Relaxed structures: Pm-3m NdZn(110) on Cmcm ScGe(111)

3 cells of NdZn(110) on 2 of ScGe(111), with [1-11] along [11-2]; the film is strained by +4.3% and −2.9% in the plane and −0.3% along its normal. The learned potential PET-MAD placed the film on the substrate, for up to three pairs of terminations. DFT then relaxed up to 6 Å on each side of the interface, with the rest of the substrate held and the rest of the film rigid, and the same atoms of each slab alone.

The interface (20 Ge, 15 Nd, 20 Sc and 15 Zn atoms), relaxed in r2SCAN+rVV10:
70
Lattice="-3.9333 5.2909 0 -6.9001 -5.2909 0 0 0 38.4" pbc="T T F"
Ge -7.866 -3.725 6.963
Ge -6.383 1.566 6.963
Sc -6.625 -1.152 7.275
Sc -5.141 4.139 7.275
Ge -9.353 -1.812 7.727
Ge -3.936 -1.812 7.727
Sc -9.167 1.007 7.781
Sc -3.75 1.007 7.781
Ge -7.789 -0.966 9.72
Ge -2.372 -0.966 9.72
Sc -6.582 1.563 9.803
Sc -1.166 1.563 9.803
Sc -5.204 -1.675 10.389
Sc -3.721 3.616 10.389
Ge -9.448 0.856 10.521
Ge -4.031 0.856 10.521
Ge -7.77 1.695 12.319
Ge -2.353 1.695 12.319
Sc -8.073 -1.074 12.444
Sc -2.657 -1.073 12.444
Sc -6.693 -4.314 13.044
Sc -5.21 0.977 13.044
Ge -5.513 -1.791 13.168
Ge -4.03 3.5 13.168
Ge -9.252 -0.94 14.981
Ge -3.83 -0.935 14.964
Sc -8.075 1.596 15.071
Sc -2.668 1.597 15.119
Sc -6.69 -1.637 15.731
Sc -5.212 3.655 15.711
Ge -7.002 -4.412 15.789
Ge -5.476 0.889 15.756
Ge -5.296 -3.533 17.619
Sc -4.149 -0.985 17.749
Ge -3.833 1.76 17.739
Sc -9.528 -1.038 17.759
Sc -6.659 1.056 18.134
Sc -1.228 1.039 18.267
Ge -5.539 3.644 18.481
Ge -6.9 -1.713 18.563
Zn -3.793 4.967 20.449
Nd -4.806 -3.207 20.618
Zn -2.621 -0.555 20.653
Zn -6.359 -0.398 20.66
Nd -4.591 1.928 20.74
Nd -8.41 -2.57 21.059
Zn -6.543 2.479 23.246
Nd -4.554 -0.379 23.275
Nd -0.992 -0.184 23.274
Zn -6.326 -2.841 23.359
Nd -8.221 -0.146 23.398
Zn -3.133 2.45 23.526
Nd -8.131 -2.928 25.898
Nd -4.52 -2.928 25.898
Zn -10.098 -0.283 25.898
Zn -6.487 -0.283 25.898
Zn -2.875 -0.283 25.898
Nd -4.842 2.362 25.898
Nd -8.294 -0.281 28.488
Nd -4.683 -0.281 28.488
Nd -1.072 -0.281 28.488
Zn -6.324 -2.924 28.703
Zn -6.646 2.367 28.703
Zn -3.035 2.367 28.703
Zn -10.097 -0.309 31.071
Zn -6.486 -0.308 31.071
Zn -2.875 -0.308 31.071
Nd -8.137 -2.949 31.256
Nd -4.526 -2.949 31.256
Nd -4.848 2.342 31.256

The strained slab of Pm-3m NdZn(110) alone (15 Nd and 15 Zn atoms), relaxed in r2SCAN+rVV10:
30
Lattice="-3.9333 5.2909 0 -6.9001 -5.2909 0 0 0 24" pbc="T T F"
Nd -8.082 -2.838 6.916
Nd -4.471 -2.838 6.916
Nd -4.793 2.453 6.916
Zn -10.048 -0.194 7.005
Zn -6.436 -0.194 7.005
Zn -2.825 -0.194 7.005
Zn -6.277 -2.828 9.369
Zn -6.599 2.463 9.369
Zn -2.988 2.463 9.369
Nd -8.242 -0.184 9.473
Nd -4.631 -0.184 9.473
Nd -1.02 -0.184 9.473
Nd -8.082 -2.833 11.995
Nd -4.471 -2.833 11.995
Zn -10.048 -0.187 11.995
Zn -6.437 -0.187 11.995
Zn -2.826 -0.187 11.995
Nd -4.793 2.458 11.995
Nd -8.245 -0.186 14.585
Nd -4.634 -0.186 14.585
Nd -1.023 -0.186 14.585
Zn -6.275 -2.828 14.8
Zn -6.597 2.463 14.8
Zn -2.986 2.463 14.8
Zn -10.048 -0.213 17.167
Zn -6.437 -0.213 17.167
Zn -2.826 -0.213 17.167
Nd -8.088 -2.853 17.352
Nd -4.477 -2.853 17.352
Nd -4.799 2.438 17.352
